Relaxed point defects in SrAl2O4 (P63)

Each is one defect in a periodic cell, named by the atoms that it adds and removes. Nearby atoms may have rearranged, and its site needn't be the most stable one. Unless it was free, the lattice is the bulk crystal's, which may come from another functional.

One interstitial O atom (Al24O49Sr12), relaxed in r2SCAN with the lattice free:
85
Lattice="4.4448 7.6828 0.0503 4.4426 -7.6818 0.0262 -0.1458 -0.0259 -17.0156" pbc="T T T"
Sr 4.43 2.518 -16.958
O 6.205 0.632 -16.782
Sr 4.28 -7.599 -16.656
O 1.875 1.738 -16.503
O 2.612 -3.667 -15.452
Al 5.697 5.12 -15.352
Al 5.832 0.054 -15.162
O 4.277 -0.762 -15.109
O 5.828 -3.576 -14.879
Al 1.384 2.36 -14.876
O 4.302 4.187 -14.811
O 7.182 -0.995 -14.716
O 1.425 -1.011 -14.589
O 4.223 -5.933 -14.52
Al 2.818 4.979 -14.363
O 5.793 1.557 -14.277
Al 7.158 2.665 -14.287
Al 2.924 -0.208 -14.127
O 2.617 1.531 -13.979
O 2.656 -4.264 -12.757
Sr 4.561 -2.677 -12.616
O 2.717 4.81 -12.622
Sr 4.379 7.557 -12.647
O 3.263 -0.679 -12.477
Sr 4.362 2.599 -12.506
Al 2.836 -4.96 -11.157
O 7.081 0.984 -11.236
Al 7.284 -2.604 -10.873
Al 2.935 -0.162 -10.842
O 1.495 0.855 -10.822
O 4.37 5.905 -10.675
O 4.407 -4.365 -10.636
O 5.899 -1.615 -10.435
O 4.318 0.798 -10.331
Al 5.946 0.137 -10.193
O 5.924 3.402 -10.236
O 2.797 3.467 -10.208
Al 1.375 2.434 -10.09
O 2.672 -1.608 -9.878
Al 5.681 5.082 -9.837
O 6.507 0.472 -8.573
Sr 4.445 -2.686 -8.463
O 5.561 -5.517 -8.355
Sr 0.033 -0.12 -8.386
Sr 4.396 2.494 -8.369
O 5.048 5.035 -8.205
O 4.438 -0.662 -6.965
Al 6.028 0.078 -6.932
Al 5.817 -5.188 -6.655
O 2.806 -3.465 -6.632
Al 5.73 5.119 -6.598
O 5.981 -3.449 -6.473
O 1.596 -0.866 -6.282
O 7.36 -0.888 -6.335
O 2.87 1.709 -6.215
O 5.88 1.659 -6.198
Al 3.118 -0.019 -5.996
O 4.378 -5.792 -5.853
Al 7.245 2.653 -5.769
Al 7.252 -2.523 -5.693
O 4.417 4.456 -5.644
Sr 4.291 -2.67 -4.322
O 3.63 -0.238 -4.332
Sr 4.452 7.565 -4.212
Sr 4.458 2.463 -4.146
O 6.894 3.109 -4.121
O 6.701 -2.34 -4.04
Al 2.951 -5.04 -2.565
Al 3.21 -0.11 -2.625
O 1.747 0.861 -2.587
O 4.597 5.679 -2.603
O 4.565 -4.344 -2.467
Al 7.379 -2.55 -2.439
O 7.417 0.892 -2.345
O 3.02 -1.75 -2.055
Al 1.529 2.465 -1.981
O 2.994 3.409 -2.046
O 4.557 0.724 -1.88
Al 1.48 -2.505 -1.644
O 6.216 3.439 -1.509
Al 6.137 0.103 -1.424
O 6.348 -1.637 -1.347
O 5.379 -5.265 -0.251
Sr 4.501 -2.728 0.029
O 5.456 5.614 0.027
